Relaxed crystal structures

Au2BeSn (P4/mmm), relaxed in r2SCAN:
{"group": "P4/mmm", "cell": {"a": 2.917, "c": 8.247}, "sites": [["Be", "1a", 0, 0, 0], ["Au", "2h", 0.5, 0.5, 0.177], ["Sn", "1b", 0, 0, 0.5]]}

MgAu2Sn (P4/mmm), relaxed in r2SCAN:
{"group": "P4/mmm", "cell": {"a": 3.599, "c": 6.012}, "sites": [["Mg", "1a", 0, 0, 0], ["Au", "2h", 0.5, 0.5, 0.2332], ["Sn", "1b", 0, 0, 0.5]]}

Li3Au3Sn2 (P-4m2), relaxed in PBEsol:
{"group": "P-4m2", "cell": {"a": 4.476, "c": 6.912}, "sites": [["Li", "1a", 0, 0, 0], ["Li", "2g", 0, 0.5, 0.7385], ["Au", "1b", 0.5, 0.5, 0], ["Au", "1c", 0.5, 0.5, 0.5], ["Au", "1d", 0, 0, 0.5], ["Sn", "2g", 0, 0.5, 0.249]]}

Li3Au4Sn (Im-3m), relaxed in PBEsol:
{"group": "Im-3m", "cell": {"a": 6.363}, "sites": [["Li", "6b", 0, 0.5, 0.5], ["Au", "8c", 0.25, 0.25, 0.25], ["Sn", "2a", 0, 0, 0]]}

Li2Au3Sn (P-3m1), relaxed in r2SCAN:
{"group": "P-3m1", "cell": {"a": 4.542, "c": 5.643}, "sites": [["Sn", "1a", 0, 0, 0], ["Au", "1b", 0, 0, 0.5], ["Au", "2d", "1/3", "2/3", 0.2131], ["Li", "2d", "1/3", "2/3", 0.6853]]}

Au3Zn2Sn (P-3m1), relaxed in r2SCAN:
{"group": "P-3m1", "cell": {"a": 4.322, "c": 6.9}, "sites": [["Sn", "1a", 0, 0, 0], ["Au", "1b", 0, 0, 0.5], ["Au", "2d", "1/3", "2/3", 0.2269], ["Zn", "2d", "1/3", "2/3", 0.6401]]}

Li5Au8Sn3 (Pm-3m), relaxed in PBEsol:
{"group": "Pm-3m", "cell": {"a": 6.442}, "sites": [["Li", "1a", 0, 0, 0], ["Li", "1b", 0.5, 0.5, 0.5], ["Li", "3d", 0.5, 0, 0], ["Sn", "3c", 0, 0.5, 0.5], ["Au", "8g", 0.2345, 0.2345, 0.2345]]}

LiAu2Sn (Pmmn), relaxed in r2SCAN:
{"group": "Pmmn", "origin": 2, "cell": {"a": 6.045, "b": 4.729, "c": 4.998}, "sites": [["Sn", "2a", 0.25, 0.25, 0.6833], ["Li", "2b", 0.25, 0.75, 0.2917], ["Au", "4f", 0.5001, 0.25, 0.1874]]}
